Relaxed point defects in MoZn3N4 (Pmn21)

Each is one defect in a periodic cell, named by the atoms that it adds and removes. Nearby atoms may have rearranged, and its site needn't be the most stable one. Unless it was free, the lattice is the bulk crystal's, which may come from another functional.

One N vacancy (Mo8N31Zn24, charge -2, atomic moments summing to 0.9 μB), loosely relaxed in r2SCAN:
63
Lattice="6.4993 5.6224 -5.2961 6.4993 -5.6224 -5.2961 -6.4993 5.6224 -5.2961" pbc="T T T"
N 4.959 3.795 -13.86
N 8.041 3.794 -13.861
Mo 6.5 4.664 -13.242
N 6.499 4.65 -11.38
N 4.764 1.839 -11.212
N 8.238 1.839 -11.211
N 1.7 1.85 -11.21
N 3.227 4.802 -11.216
N 1.709 7.461 -11.227
Zn 6.502 0.727 -10.781
Mo 3.247 0.961 -10.591
Mo 9.756 0.962 -10.591
Zn 4.856 3.75 -10.589
Zn 8.143 3.751 -10.59
Mo 3.242 6.567 -10.594
Zn 1.67 9.376 -10.595
Zn 1.591 3.769 -10.524
Zn 0 6.547 -10.547
N 3.243 0.972 -8.726
N 9.757 0.972 -8.725
N 3.266 6.591 -8.734
N 4.975 -1.823 -8.626
N 8.024 -1.823 -8.627
N 0.001 0.794 -8.559
N 6.499 0.809 -8.642
N 4.969 3.798 -8.558
N 8.03 3.796 -8.559
N -1.542 3.793 -8.501
N 1.541 3.791 -8.502
N 0 6.455 -8.527
Zn 3.271 -0.938 -7.968
Mo 6.5 -0.935 -7.975
Zn 9.728 -0.938 -7.968
Zn 4.897 1.859 -7.964
Zn 8.101 1.858 -7.963
Zn -1.611 1.887 -7.931
Zn 1.612 1.886 -7.929
Zn -3.232 4.684 -7.938
Zn 3.231 4.685 -7.938
Mo 6.5 4.675 -7.934
Zn -1.603 7.479 -7.948
Zn 1.603 7.478 -7.948
Mo 0.001 4.68 -7.749
N 6.499 -0.947 -6.115
N 6.5 4.653 -6.071
N 4.802 -3.771 -5.916
N 3.273 -0.819 -5.92
N -1.72 1.796 -5.908
N 1.721 1.799 -5.906
N 4.79 1.84 -5.932
N -3.201 4.819 -5.905
N 3.203 4.82 -5.905
Zn -1.395 3.819 -5.435
Zn 1.395 3.822 -5.433
Zn 6.5 -4.676 -5.299
Zn 0.001 0.935 -5.294
Mo 3.259 0.946 -5.297
Zn 4.83 3.755 -5.299
Zn 4.908 -1.853 -5.228
N 3.234 0.969 -3.437
N 0.001 0.807 -3.259
Zn -1.614 1.902 -2.654
Zn 1.615 1.903 -2.653

One Mo vacancy (Mo7N32Zn24, charge -5, atomic moments summing to 0.7 μB), relaxed in r2SCAN:
63
Lattice="6.4993 5.6224 -5.2961 6.4993 -5.6224 -5.2961 -6.4993 5.6224 -5.2961" pbc="T T T"
N 4.973 3.82 -13.837
N 8.033 3.82 -13.837
Zn 3.25 4.676 -13.23
Mo 6.503 4.671 -13.203
N 6.503 4.658 -11.332
N 1.691 1.821 -11.204
N 4.744 1.867 -11.223
N 8.261 1.867 -11.221
N 3.256 4.822 -11.215
N 1.763 7.466 -11.249
Zn 6.503 0.913 -10.847
Zn 0.001 0.941 -10.566
Mo 3.232 0.954 -10.596
Mo 9.773 0.953 -10.595
Zn 4.842 3.754 -10.579
Zn 8.165 3.754 -10.578
Mo 3.263 6.573 -10.598
Zn 1.622 9.337 -10.553
Zn 1.484 3.831 -10.524
Zn 0.003 6.421 -10.52
N 3.238 0.937 -8.748
N 9.766 0.935 -8.746
N 3.285 6.606 -8.741
N -1.722 3.678 -8.642
N 1.734 3.673 -8.644
N 4.983 3.808 -8.557
N 8.02 3.808 -8.557
N 0.005 6.552 -8.636
N 4.897 -1.86 -8.51
N 8.107 -1.861 -8.509
N 0.003 0.788 -8.55
N 6.502 0.91 -8.533
Mo 6.503 -0.927 -8.214
Zn -1.564 1.933 -7.953
Zn 1.57 1.929 -7.951
Zn 4.87 1.869 -7.966
Zn 8.134 1.868 -7.964
Zn -3.162 4.693 -7.96
Zn 3.169 4.696 -7.958
Zn -1.541 7.385 -7.979
Zn 1.548 7.388 -7.977
Zn 3.256 -0.945 -7.934
Mo 6.502 4.677 -7.926
N 6.502 -0.948 -6.256
N 6.503 4.647 -6.064
N 4.742 1.845 -5.954
N 4.812 -3.801 -5.909
N 3.249 -0.798 -5.92
N -1.689 1.801 -5.921
N 1.693 1.801 -5.92
N -3.301 4.818 -5.918
N 3.305 4.816 -5.916
Zn -1.622 3.763 -5.48
Zn 1.625 3.762 -5.481
Zn 0.002 0.946 -5.276
Mo 3.243 0.951 -5.302
Zn 4.884 3.715 -5.257
N 0.001 4.672 -5.31
Zn 5.022 -1.791 -5.226
N 3.219 0.983 -3.445
N 0.002 0.817 -3.251
Zn -1.614 1.892 -2.627
Zn 1.618 1.891 -2.625

One interstitial N atom (Mo8N33Zn24, charge +1), loosely relaxed in r2SCAN:
65
Lattice="6.4993 5.6224 -5.2961 6.4993 -5.6224 -5.2961 -6.4993 5.6224 -5.2961" pbc="T T T"
N 7.999 3.766 -13.856
N 4.913 3.749 -13.847
Mo 6.449 4.61 -13.232
N 6.469 4.628 -11.382
N 1.678 1.74 -11.274
N 4.754 1.802 -11.215
N 8.191 1.814 -11.206
N 3.221 4.786 -11.194
N 1.688 7.423 -11.2
Zn 1.617 3.663 -10.951
Mo 3.228 0.916 -10.612
Zn 6.483 0.949 -10.581
Mo 9.737 0.959 -10.569
Zn 4.835 3.713 -10.593
Zn 8.111 3.734 -10.593
Mo 3.223 6.557 -10.589
Zn 1.594 9.339 -10.579
N 3.232 0.935 -8.75
N 1.145 3.399 -8.83
N 9.717 0.961 -8.72
N 3.256 6.631 -8.731
N 4.94 -1.831 -8.571
N 8.01 -1.843 -8.564
N -0.094 0.744 -8.57
N 6.477 0.798 -8.558
N 5.029 3.734 -8.585
N -1.629 3.794 -8.553
N 8.046 3.768 -8.566
N -0.068 6.46 -8.586
N 1.804 4.25 -8.2
Zn 3.22 -0.982 -7.95
Mo 6.471 -0.956 -7.958
Zn 9.734 -0.929 -7.971
Zn -1.66 1.899 -7.957
Zn 1.575 1.527 -7.889
Zn 4.847 1.843 -7.942
Zn 8.099 1.861 -7.934
Mo 6.53 4.653 -7.943
Mo -0.113 4.764 -7.885
Zn -1.696 7.489 -7.933
Zn 1.604 7.481 -7.931
Zn 3.623 4.861 -7.826
N 6.452 -0.981 -6.091
N 6.48 4.625 -6.09
N -0.072 4.657 -6.05
N 4.767 -3.793 -5.907
N 3.216 -0.808 -5.928
N -1.751 1.803 -5.926
N 1.663 1.836 -5.937
N 4.755 1.808 -5.926
N -3.284 4.784 -5.896
N 3.271 4.812 -5.843
Zn 6.459 -4.721 -5.301
Zn 4.824 -1.887 -5.256
Zn -0.045 0.905 -5.301
Mo 3.216 0.942 -5.313
Zn 6.464 0.91 -5.316
Zn -1.681 3.706 -5.289
Zn 1.62 3.749 -5.312
Zn 4.873 3.698 -5.268
N 3.217 0.948 -3.468
N -0.033 0.783 -3.281
Zn 1.579 1.836 -2.72
Zn 3.223 -0.935 -2.633
Zn -1.598 1.899 -2.628

One interstitial N atom (Mo8N33Zn24, charge +3), loosely relaxed in r2SCAN:
65
Lattice="6.4993 5.6224 -5.2961 6.4993 -5.6224 -5.2961 -6.4993 5.6224 -5.2961" pbc="T T T"
N 4.968 3.786 -13.861
N 8.036 3.786 -13.863
Zn 3.309 4.717 -13.232
Mo 6.502 4.677 -13.247
N 6.501 4.682 -11.397
N 1.738 1.749 -11.218
N 4.821 1.836 -11.197
N 8.182 1.833 -11.197
N 3.296 4.838 -11.23
N 1.763 7.49 -11.216
Zn 1.851 3.629 -10.734
Zn 0.003 0.919 -10.57
Mo 3.29 0.921 -10.582
Mo 9.714 0.92 -10.583
Zn 4.897 3.787 -10.587
Zn 8.106 3.785 -10.588
Mo 3.267 6.575 -10.577
Zn 1.619 9.409 -10.586
Zn 6.501 1.34 -10.331
Mo -0.003 4.666 -9.008
N 3.249 0.957 -8.745
N 9.752 0.956 -8.745
N -1.588 3.75 -8.668
N 1.584 3.755 -8.665
N 0 6.48 -8.671
N 3.234 6.579 -8.73
N 0.002 0.819 -8.557
N 4.961 3.786 -8.566
N 8.039 3.785 -8.568
N 5.003 -1.825 -8.406
N 8.002 -1.826 -8.404
N 6.501 0.764 -8.425
Mo 6.501 4.661 -7.95
Zn 3.195 -0.905 -7.937
Zn -1.601 1.869 -7.929
Zn 1.603 1.87 -7.929
Zn 4.818 1.903 -7.924
Zn 8.183 1.903 -7.924
Zn -3.242 4.673 -7.942
Zn 3.243 4.673 -7.941
Zn -1.606 7.497 -7.929
Zn 1.608 7.497 -7.93
Mo 6.503 -0.951 -7.756
N -0.001 4.652 -6.865
N 6.504 4.662 -6.097
N 4.766 -3.875 -5.924
N 3.206 -0.786 -5.935
N -1.701 1.86 -5.898
N 1.707 1.859 -5.899
N 4.74 1.869 -5.92
N -3.194 4.784 -5.911
N 3.202 4.782 -5.911
N 6.499 -0.967 -5.791
N 0.026 4.615 -5.739
Zn 4.651 -1.995 -5.44
Zn 6.501 1.203 -5.425
Zn 0.003 0.94 -5.3
Mo 3.238 0.951 -5.282
Zn 4.89 3.788 -5.289
Zn -1.929 3.595 -5.021
Zn 1.941 3.59 -5.018
N 3.268 0.956 -3.435
N 0.003 0.792 -3.283
Zn -1.604 1.788 -2.63
Zn 1.608 1.788 -2.627

One interstitial N atom (Mo8N33Zn24, charge -1), loosely relaxed in r2SCAN:
65
Lattice="6.4993 5.6224 -5.2961 6.4993 -5.6224 -5.2961 -6.4993 5.6224 -5.2961" pbc="T T T"
N 4.968 3.802 -13.863
N 8.034 3.8 -13.864
Zn 3.286 4.698 -13.238
Mo 6.501 4.679 -13.24
N 6.502 4.673 -11.383
N 1.732 1.756 -11.231
N 4.812 1.841 -11.203
N 8.193 1.839 -11.203
N 3.296 4.846 -11.235
N 1.77 7.489 -11.245
Zn 1.739 3.69 -10.681
Zn 0.003 0.933 -10.574
Mo 3.28 0.922 -10.601
Mo 9.727 0.923 -10.601
Zn 4.877 3.76 -10.59
Zn 8.128 3.759 -10.591
Mo 3.27 6.586 -10.592
Zn 1.638 9.384 -10.585
Zn 6.501 1.034 -10.437
N 3.248 0.942 -8.755
N 9.754 0.943 -8.755
N -1.671 3.709 -8.732
N 1.673 3.71 -8.731
N 0.001 6.59 -8.749
N 3.241 6.579 -8.738
N 0.003 0.811 -8.554
N 4.974 3.799 -8.568
N 8.029 3.798 -8.57
Mo 0.001 4.677 -8.462
N 4.957 -1.848 -8.395
N 8.046 -1.847 -8.395
N 6.501 0.814 -8.406
Zn 4.84 1.894 -7.952
Zn 8.162 1.894 -7.952
Zn 3.218 -0.926 -7.942
Zn -1.612 1.922 -7.937
Zn 1.617 1.923 -7.935
Zn -3.202 4.648 -7.947
Zn 3.204 4.649 -7.946
Mo 6.502 4.67 -7.946
Zn -1.563 7.47 -7.944
Zn 1.567 7.468 -7.945
Mo 6.501 -0.953 -7.813
N 0.001 4.676 -6.775
N 6.501 4.653 -6.089
N 6.501 -0.965 -5.953
N 4.775 -3.867 -5.937
N 3.207 -0.776 -5.94
N -1.694 1.855 -5.903
N 1.7 1.855 -5.902
N 4.734 1.867 -5.949
N -3.221 4.783 -5.909
N 3.227 4.784 -5.909
N 0.004 4.658 -5.465
Zn 4.764 -1.934 -5.386
Zn 6.502 1.071 -5.403
Zn 0.003 0.947 -5.311
Mo 3.235 0.963 -5.295
Zn 4.864 3.762 -5.288
Zn -1.71 3.698 -5.116
Zn 1.712 3.7 -5.116
N 3.264 0.956 -3.442
N 0.004 0.802 -3.283
Zn -1.621 1.815 -2.643
Zn 1.628 1.816 -2.643

One interstitial N atom (Mo8N33Zn24, charge -3), loosely relaxed in r2SCAN:
65
Lattice="6.4993 5.6224 -5.2961 6.4993 -5.6224 -5.2961 -6.4993 5.6224 -5.2961" pbc="T T T"
N 4.896 3.615 -13.853
N 8.129 3.616 -13.855
Zn 3.298 4.657 -13.257
Mo 6.513 4.377 -13.18
N 1.763 1.85 -11.261
N 6.511 4.602 -11.285
N 4.798 1.778 -11.213
N 8.227 1.779 -11.213
N 3.284 4.816 -11.238
N 1.73 7.442 -11.249
Zn 6.513 0.857 -10.664
Mo 3.293 6.576 -10.651
Mo 3.244 0.948 -10.585
Mo 9.781 0.949 -10.583
Zn 4.861 3.71 -10.592
Zn 8.161 3.711 -10.591
Zn 0.015 6.554 -10.587
Zn 1.606 3.733 -10.464
Zn 1.6 9.342 -10.549
Zn 0.008 1.113 -10.448
N 0.014 2.678 -8.963
N 3.37 6.645 -8.809
N 3.215 0.982 -8.725
N 9.808 0.977 -8.724
N 4.977 -1.798 -8.601
N 8.048 -1.801 -8.602
N 0.013 0.311 -8.603
N 6.512 0.828 -8.602
N 5.011 3.772 -8.562
N 8.016 3.77 -8.563
N 0.01 6.41 -8.618
N -1.787 4.155 -8.549
N 1.814 4.157 -8.54
Zn 3.227 -0.96 -7.968
Mo 6.513 -0.93 -7.972
Zn 4.881 1.86 -7.962
Zn 8.143 1.857 -7.962
Zn -1.565 1.987 -8.03
Zn 1.588 1.989 -8.026
Mo 0.013 4.542 -8.02
Zn -1.619 7.331 -7.982
Zn 1.637 7.332 -7.982
Mo 6.514 4.689 -7.944
Zn 3.443 4.827 -7.871
N 6.507 -0.96 -6.132
N 0.011 4.591 -6.11
N 6.51 4.674 -6.1
N 4.762 -3.772 -5.967
N -1.682 1.834 -6.002
N 1.711 1.834 -6.002
N 4.796 1.82 -5.953
N 3.236 -0.805 -5.947
N -3.3 4.807 -5.856
N 3.324 4.808 -5.856
Zn 0.016 0.893 -5.38
Mo 3.234 0.954 -5.354
Zn 1.647 3.745 -5.352
Zn -1.625 3.745 -5.35
Zn 4.896 -1.876 -5.18
Zn 4.92 3.719 -5.25
N 3.152 1.018 -3.514
N 0.014 0.824 -3.303
Zn -1.559 1.926 -2.665
Zn 1.585 1.924 -2.661
Zn 3.087 -0.802 -2.573

One interstitial N atom (Mo8N33Zn24, charge +2, atomic moments summing to 0.7 μB), loosely relaxed in r2SCAN:
65
Lattice="6.4993 5.6224 -5.2961 6.4993 -5.6224 -5.2961 -6.4993 5.6224 -5.2961" pbc="T T T"
N 4.97 3.79 -13.861
N 8.045 3.792 -13.859
Zn 3.301 4.706 -13.234
Mo 6.506 4.673 -13.244
N 6.505 4.676 -11.393
N 1.733 1.765 -11.218
N 4.815 1.837 -11.207
N 8.175 1.823 -11.194
N 3.303 4.841 -11.23
N 1.771 7.487 -11.224
Zn 1.818 3.659 -10.712
Zn 0.005 0.919 -10.573
Mo 3.283 0.932 -10.59
Mo 9.714 0.917 -10.589
Zn 4.897 3.773 -10.589
Zn 8.111 3.767 -10.588
Mo 3.278 6.581 -10.586
Zn 1.622 9.396 -10.583
Zn 6.485 1.194 -10.375
Mo -0.017 4.659 -8.833
N 9.748 0.947 -8.749
N 3.254 0.959 -8.749
N -1.618 3.723 -8.668
N 1.62 3.754 -8.684
N 0.031 6.513 -8.69
N 3.251 6.585 -8.736
N 0.007 0.813 -8.557
N 4.968 3.789 -8.567
N 8.037 3.788 -8.568
N 5.003 -1.821 -8.41
N 8.011 -1.824 -8.403
N 6.507 0.769 -8.412
Zn 3.208 -0.903 -7.936
Zn -1.604 1.858 -7.934
Zn 1.605 1.887 -7.936
Zn 4.833 1.9 -7.931
Zn 8.176 1.901 -7.935
Zn -3.245 4.675 -7.942
Zn 3.245 4.677 -7.944
Mo 6.503 4.663 -7.948
Zn -1.584 7.488 -7.942
Zn 1.623 7.497 -7.928
Mo 6.513 -0.951 -7.734
N -0.085 4.667 -6.848
N 6.5 4.655 -6.093
N 4.768 -3.872 -5.924
N 3.21 -0.788 -5.926
N -1.69 1.868 -5.901
N 1.707 1.855 -5.905
N 4.75 1.859 -5.923
N -3.212 4.79 -5.911
N 3.202 4.779 -5.909
N 6.498 -0.972 -5.803
N 0.007 4.658 -5.673
Zn 4.697 -1.977 -5.451
Zn 6.514 1.148 -5.427
Zn 0.008 0.94 -5.302
Mo 3.238 0.959 -5.285
Zn 4.872 3.772 -5.288
Zn -1.861 3.641 -5.058
Zn 1.798 3.647 -5.087
N 3.27 0.959 -3.437
N 0.009 0.797 -3.28
Zn -1.599 1.806 -2.636
Zn 1.617 1.804 -2.631

One interstitial N atom (Mo8N33Zn24, charge -2, atomic moments summing to 0.8 μB), loosely relaxed in r2SCAN:
65
Lattice="6.4993 5.6224 -5.2961 6.4993 -5.6224 -5.2961 -6.4993 5.6224 -5.2961" pbc="T T T"
N 8.102 3.645 -13.851
N 4.919 3.642 -13.85
Zn 3.287 4.657 -13.26
Mo 6.511 4.44 -13.193
N 6.514 4.61 -11.308
N 1.75 1.847 -11.25
N 4.795 1.783 -11.219
N 8.227 1.783 -11.218
N 3.281 4.816 -11.235
N 1.734 7.444 -11.245
Zn 6.511 0.867 -10.653
Mo 3.242 0.949 -10.583
Mo 9.782 0.949 -10.581
Zn 4.869 3.711 -10.596
Zn 8.158 3.711 -10.593
Mo 3.289 6.575 -10.641
Zn 1.604 9.346 -10.556
Zn 0.013 1.067 -10.502
Zn 1.634 3.76 -10.505
N 0.018 2.826 -8.989
N 3.343 6.626 -8.794
N 3.216 0.972 -8.726
N 9.806 0.969 -8.724
N 4.973 -1.807 -8.598
N 8.047 -1.808 -8.602
N 0.007 0.421 -8.589
N 6.51 0.822 -8.603
N 5.015 3.768 -8.571
N 8.012 3.767 -8.568
N 0.013 6.386 -8.639
N -1.793 4.029 -8.52
N 1.82 4.035 -8.52
Zn 3.234 -0.959 -7.966
Mo 6.511 -0.936 -7.976
Zn 4.88 1.858 -7.966
Zn 8.142 1.855 -7.964
Zn -1.553 1.955 -8.009
Zn 1.58 1.955 -8.009
Mo 0.014 4.581 -8.02
Zn -1.613 7.357 -7.97
Zn 1.64 7.36 -7.971
Mo 6.513 4.683 -7.942
Zn 3.438 4.798 -7.877
N 6.512 -0.956 -6.136
N 0.01 4.602 -6.124
N 6.509 4.667 -6.095
N 4.775 -3.775 -5.952
N -1.679 1.829 -5.984
N 1.706 1.829 -5.986
N 4.787 1.823 -5.951
N 3.244 -0.806 -5.94
N -3.293 4.811 -5.86
N 3.314 4.812 -5.862
Zn 0.015 0.896 -5.347
Zn 6.509 0.936 -5.327
Mo 3.235 0.952 -5.343
Zn -1.624 3.745 -5.344
Zn 1.645 3.743 -5.348
Zn 4.912 3.723 -5.26
Zn 4.891 -1.861 -5.209
N 3.179 1.003 -3.497
N 0.01 0.82 -3.291
Zn -1.572 1.915 -2.66
Zn 1.591 1.915 -2.661
Zn 3.094 -0.825 -2.579

One interstitial Zn atom (Mo8N32Zn25, charge +1, atomic moments summing to 0.9 μB), loosely relaxed in r2SCAN:
65
Lattice="6.4993 5.6224 -5.2961 6.4993 -5.6224 -5.2961 -6.4993 5.6224 -5.2961" pbc="T T T"
N 8.013 3.834 -13.898
N 4.947 3.799 -13.827
Mo 6.49 4.698 -13.253
N 6.514 4.714 -11.402
N 8.206 1.842 -11.258
N 1.689 7.511 -11.272
N 1.694 1.862 -11.227
N 4.785 1.865 -11.23
N 3.236 4.879 -11.228
Zn 6.497 0.959 -10.667
Zn 1.609 3.788 -10.665
Zn 4.862 3.79 -10.667
Mo 3.238 6.66 -10.673
Mo 3.24 0.979 -10.638
Mo 9.739 0.972 -10.631
Zn 8.118 3.749 -10.627
Zn 1.632 9.425 -10.629
N 3.239 0.97 -8.781
N 9.736 0.989 -8.779
N 3.237 6.755 -8.815
N 4.966 -1.788 -8.601
N -0.066 0.809 -8.632
N 6.542 0.809 -8.634
N -1.539 3.807 -8.606
N 1.533 3.823 -8.62
N 4.945 3.827 -8.621
N 8.02 3.808 -8.609
N -0.015 6.472 -8.624
N 8.031 -1.826 -8.531
Zn 3.238 4.891 -8.304
Zn 1.51 1.834 -8.113
Zn 4.968 1.838 -8.117
Zn 3.24 -0.922 -7.982
Mo 6.489 -0.925 -7.958
Zn 9.736 -0.899 -7.972
Zn -1.642 1.901 -7.993
Zn 8.114 1.902 -7.994
Mo -0.02 4.713 -8.011
Mo 6.5 4.714 -8.011
Zn -1.63 7.498 -7.956
Zn 1.576 7.545 -7.976
Zn 3.239 3.034 -6.818
N -0.028 4.693 -6.152
N 6.507 4.695 -6.152
N 6.464 -0.907 -6.109
N 4.771 -3.779 -5.962
N 3.243 -0.851 -5.959
N -1.712 1.888 -5.977
N 1.755 1.88 -5.962
N 4.724 1.882 -5.963
N -3.259 4.845 -5.953
N 3.238 4.818 -5.914
Zn 6.478 -4.661 -5.369
Zn 0 0.999 -5.352
Zn 6.476 0.998 -5.355
Zn 4.866 -1.874 -5.328
Zn -1.652 3.8 -5.331
Mo 3.241 0.846 -5.23
Zn 1.463 3.829 -5.199
Zn 5.014 3.83 -5.201
N 3.239 0.944 -3.391
N -0.007 0.852 -3.326
Zn 3.24 -0.957 -2.668
Zn -1.602 1.925 -2.68
Zn 1.609 1.874 -2.656

One interstitial Mo atom (Mo9N32Zn24, charge +6), loosely relaxed in r2SCAN:
65
Lattice="6.4993 5.6224 -5.2961 6.4993 -5.6224 -5.2961 -6.4993 5.6224 -5.2961" pbc="T T T"
N 8.062 3.812 -13.92
N 4.981 3.757 -13.771
Mo 6.568 4.721 -13.317
Zn 1.556 3.705 -11.487
Zn 4.945 3.705 -11.49
N 6.601 4.721 -11.463
N 1.737 1.758 -11.292
N 4.764 1.758 -11.293
N 8.216 1.875 -11.17
N 1.757 7.359 -11.161
N 3.251 4.538 -10.856
Mo 3.25 0.833 -10.77
Zn 6.521 0.962 -10.611
Zn 0.023 6.526 -10.553
Zn 1.634 9.3 -10.623
Mo 9.75 1.071 -10.476
Zn 8.116 3.78 -10.549
Mo 3.251 6.519 -10.496
Mo 3.251 3.305 -9.307
N 3.25 1.354 -8.884
N 3.25 6.744 -8.679
N 4.938 -1.809 -8.623
N 0.006 0.856 -8.608
N 6.495 0.856 -8.608
N 9.749 1.056 -8.626
N 8.02 -1.866 -8.475
N -1.472 3.789 -8.532
N 7.973 3.788 -8.533
N 0.056 6.382 -8.53
Zn 9.75 -0.924 -8.422
N 1.757 3.82 -8.406
N 4.743 3.823 -8.405
Zn -1.61 7.39 -8.104
Mo 6.434 -0.902 -8.021
Zn -1.597 1.872 -7.877
Zn 8.098 1.871 -7.877
Mo 0.018 4.665 -7.901
Mo 6.484 4.665 -7.9
Zn 1.562 7.565 -7.878
Zn 3.25 -1.2 -7.847
Zn 1.542 1.697 -7.771
Zn 4.958 1.695 -7.771
Zn 3.25 5.18 -7.514
N 6.399 -0.901 -6.167
N -0.022 4.666 -6.079
N 6.521 4.665 -6.078
N -3.249 4.696 -5.959
N 4.784 -3.747 -5.875
N 3.25 -0.812 -5.928
N -1.755 1.738 -5.865
N 1.693 1.822 -5.836
N 4.807 1.822 -5.837
N 3.25 4.854 -5.637
Zn 6.479 -4.66 -5.315
Zn 4.885 -1.842 -5.254
Zn -0.022 0.903 -5.258
Mo 3.25 0.917 -5.28
Zn -1.633 3.678 -5.327
Zn 1.597 3.72 -5.274
Zn 4.902 3.719 -5.274
N 3.25 0.855 -3.434
N -0.055 0.76 -3.234
Zn 1.61 1.769 -2.807
Zn 3.251 -1.042 -2.694
Zn -1.561 1.943 -2.583

One interstitial Mo atom (Mo9N32Zn24, charge +5, atomic moments summing to 0.9 μB), loosely relaxed in r2SCAN:
65
Lattice="6.4993 5.6224 -5.2961 6.4993 -5.6224 -5.2961 -6.4993 5.6224 -5.2961" pbc="T T T"
N 8.064 3.807 -13.913
N 4.983 3.754 -13.775
Mo 6.568 4.715 -13.312
Zn 1.561 3.7 -11.471
Zn 4.939 3.699 -11.473
N 6.603 4.713 -11.459
N 1.71 1.749 -11.326
N 4.791 1.748 -11.328
N 8.217 1.866 -11.168
N 1.753 7.365 -11.16
N 3.25 4.559 -10.868
Mo 3.251 0.883 -10.77
Zn 6.515 0.949 -10.616
Zn 0.024 6.524 -10.557
Zn 1.638 9.311 -10.621
Mo 9.75 1.061 -10.477
Zn 8.121 3.771 -10.541
Mo 3.251 6.522 -10.497
Mo 3.251 3.313 -9.302
N 3.251 1.35 -8.869
N 3.25 6.729 -8.678
N 4.936 -1.814 -8.616
N 0.002 0.849 -8.607
N 6.499 0.848 -8.607
N 9.749 1.045 -8.624
N 8.017 -1.868 -8.48
N -1.489 3.785 -8.528
N 7.99 3.784 -8.528
N 0.064 6.385 -8.541
Zn 9.75 -0.934 -8.416
N 1.704 3.833 -8.396
N 4.796 3.836 -8.395
Zn -1.601 7.383 -8.107
Mo 6.433 -0.908 -8.016
Zn 3.25 -1.162 -7.862
Zn -1.599 1.877 -7.881
Zn 8.1 1.876 -7.88
Mo 0.015 4.665 -7.902
Mo 6.486 4.665 -7.902
Zn 1.57 7.557 -7.878
Zn 1.528 1.73 -7.784
Zn 4.973 1.73 -7.785
Zn 3.25 5.149 -7.518
N 6.396 -0.909 -6.163
N -0.021 4.657 -6.067
N 6.52 4.657 -6.067
N 4.783 -3.756 -5.873
N 3.25 -0.815 -5.931
N -1.752 1.743 -5.866
N -3.249 4.729 -5.92
N 1.691 1.817 -5.843
N 4.809 1.817 -5.844
N 3.25 4.847 -5.629
Zn 6.485 -4.674 -5.319
Zn -0.023 0.901 -5.26
Mo 3.25 0.916 -5.287
Zn -1.637 3.689 -5.325
Zn 1.588 3.718 -5.283
Zn 4.911 3.717 -5.283
Zn 4.879 -1.851 -5.245
N 3.25 0.862 -3.445
N -0.062 0.763 -3.244
Zn 1.602 1.762 -2.81
Zn 3.25 -1.029 -2.667
Zn -1.569 1.935 -2.583

N in place of one Zn atom (Mo8N33Zn23, charge +1), loosely relaxed in r2SCAN:
64
Lattice="6.4993 5.6224 -5.2961 6.4993 -5.6224 -5.2961 -6.4993 5.6224 -5.2961" pbc="T T T"
N 4.954 3.715 -13.817
N 8.035 3.722 -13.822
Mo 6.494 4.538 -13.254
N 6.495 4.704 -11.422
N 1.98 1.922 -11.283
N 4.869 1.852 -11.177
N 8.119 1.855 -11.181
N 3.27 4.832 -11.201
N 1.705 7.48 -11.217
Zn 6.496 0.888 -10.566
Mo 3.309 0.958 -10.589
Mo 9.682 0.961 -10.597
Zn 1.624 3.744 -10.621
Zn 4.88 3.756 -10.567
Zn 8.111 3.758 -10.57
Mo 3.256 6.588 -10.625
Zn 1.711 9.358 -10.548
N -0.018 0.527 -10.384
N -0.034 0.577 -9.08
N 3.253 6.597 -8.78
N 3.233 0.968 -8.7
N 9.762 0.967 -8.71
N 4.96 -1.822 -8.593
N 8.035 -1.831 -8.58
N -1.538 3.795 -8.605
N 1.55 3.805 -8.605
N -0.002 6.414 -8.577
N 6.498 0.807 -8.536
N 5.029 3.865 -8.471
N 7.965 3.863 -8.472
Mo 6.498 -0.957 -7.952
Zn -1.675 1.923 -8.007
Mo 0.003 4.66 -7.969
Zn 3.244 4.731 -7.955
Zn 3.268 -0.929 -7.925
Zn 9.725 -0.926 -7.926
Zn 4.895 1.876 -7.941
Zn 8.107 1.874 -7.947
Zn 1.746 1.973 -7.942
Zn -3.237 4.693 -7.943
Zn -1.625 7.412 -7.898
Zn 1.622 7.416 -7.902
Mo 6.498 4.781 -7.821
N 6.496 -0.969 -6.101
N 0.004 4.637 -6.124
N 4.507 -3.693 -5.998
N -1.692 1.827 -5.983
N 3.223 -0.792 -5.903
N 1.692 1.83 -5.947
N 4.791 1.854 -5.914
N -3.25 4.808 -5.937
N 3.249 4.809 -5.945
N 6.496 4.929 -5.739
Zn 4.871 -1.878 -5.324
Zn 6.501 0.94 -5.313
Zn -0.006 0.979 -5.329
Mo 3.247 0.959 -5.309
Zn -1.631 3.749 -5.329
Zn 1.639 3.757 -5.308
Zn 4.783 3.733 -5.249
N 3.246 0.952 -3.465
N -0.004 0.823 -3.256
Zn -1.656 1.909 -2.645
Zn 1.652 1.896 -2.637
